Relaxed structures: Fm-3m Al(100) on Fm-3m TaC(100)

5 cells of Al(100) on 4 of TaC(100), with [031] along [011]; the film is strained by +0.2% and +0.2% in the plane and −0.1% along its normal. The learned potential PET-MAD placed the film on the substrate, for up to three pairs of terminations. DFT then relaxed up to 6 Å on each side of the interface, with the rest of the substrate held and the rest of the film rigid, and the same atoms of each slab alone.

The strained slab of Fm-3m Al(100) alone (Al30), relaxed in r2SCAN+rVV10:
30
Lattice="6.3008 0 0 0 6.3008 0 0 0 24" pbc="T T F"
Al 1.27 0.642 7.075
Al 3.79 1.902 7.075
Al 0.01 3.162 7.075
Al 2.53 4.422 7.075
Al 5.05 5.682 7.075
Al 3.16 0.012 9.077
Al 5.681 1.272 9.077
Al 1.9 2.532 9.077
Al 4.42 3.792 9.077
Al 0.64 5.052 9.077
Al 1.27 0.642 11.048
Al 3.791 1.902 11.048
Al 0.01 3.162 11.048
Al 2.53 4.423 11.048
Al 5.051 5.683 11.048
Al 3.161 0.012 13.009
Al 5.681 1.272 13.009
Al 1.901 2.532 13.009
Al 4.421 3.792 13.009
Al 0.64 5.053 13.009
Al 1.268 0.64 15.019
Al 3.788 1.901 15.019
Al 0.008 3.161 15.019
Al 2.528 4.421 15.019
Al 5.048 5.681 15.019
Al 3.158 0.01 17.046
Al 5.679 1.27 17.046
Al 1.898 2.53 17.046
Al 4.419 3.79 17.046
Al 0.638 5.05 17.046
